Relaxed point defects in SeLaTe2Ca3As (R3m)

Each is one defect in a periodic cell, named by the atoms that it adds and removes. Nearby atoms may have rearranged, and its site needn't be the most stable one. Unless it was free, the lattice is the bulk crystal's, which may come from another functional.

One Se vacancy (As8Ca24La8Se7Te16), relaxed in r2SCAN+rVV10:
63
Lattice="2.1921 -11.3903 0 -6.5762 -26.5775 0 2.1921 -16.4527 -14.3391" pbc="T T T"
Se -2.189 -46.833 -14.322
Se 0.006 -43.03 -14.322
Se -2.188 -39.229 -14.322
Se 0.001 -35.437 -14.321
Se 2.189 -31.645 -14.323
Se -0.007 -27.842 -14.322
Se 2.187 -24.041 -14.322
Ca -2.187 -44.301 -12.74
Ca -4.385 -40.493 -12.74
Ca -0.004 -40.5 -12.728
Ca -2.189 -36.702 -12.729
Ca 0.002 -32.908 -12.728
Ca 2.184 -29.111 -12.74
Ca 0.001 -25.313 -12.728
Ca 2.19 -21.511 -12.728
Te -2.2 -41.77 -10.836
Te -4.385 -37.974 -10.83
Te 0.001 -37.967 -10.823
Te -2.197 -34.168 -10.828
Te 0.005 -30.371 -10.829
Te 2.2 -26.583 -10.835
Te 0 -22.782 -10.823
Te 2.192 -18.974 -10.836
La -2.193 -39.238 -8.689
La -4.387 -35.437 -8.69
La -0.002 -35.437 -8.684
La -2.194 -31.638 -8.691
La 0.005 -27.842 -8.686
La 2.193 -24.051 -8.688
La 0.002 -20.247 -8.688
La 2.193 -16.454 -8.682
As -2.196 -36.705 -7.13
As -4.383 -32.908 -7.127
As -2.193 -29.107 -7.129
As -0.001 -25.31 -7.126
As -2.192 -21.514 -7.128
As 2.193 -21.518 -7.128
As 0.001 -17.718 -7.127
As 2.192 -13.922 -7.126
Ca -4.384 -37.968 -5.402
Ca -2.195 -34.173 -5.404
Ca -4.383 -30.37 -5.403
Ca -2.197 -26.579 -5.404
Ca 0.006 -22.782 -5.406
Ca -2.195 -18.983 -5.407
Ca 2.196 -18.99 -5.404
Ca 0 -15.183 -5.401
Te -4.382 -35.449 -3.482
Te -2.194 -31.64 -3.504
Te -4.394 -27.839 -3.481
Te -2.19 -24.044 -3.505
Te -0.002 -20.25 -3.506
Te -2.194 -16.452 -3.504
Te 2.193 -16.458 -3.505
Te 0.009 -12.649 -3.481
Ca -4.382 -32.908 -1.671
Ca -2.19 -29.11 -1.671
Ca -4.358 -25.3 -1.666
Ca -2.194 -21.512 -1.674
Ca -0.005 -17.719 -1.673
Ca 2.192 -13.95 -1.667
Ca -2.191 -13.922 -1.671
Ca -0.024 -10.11 -1.665
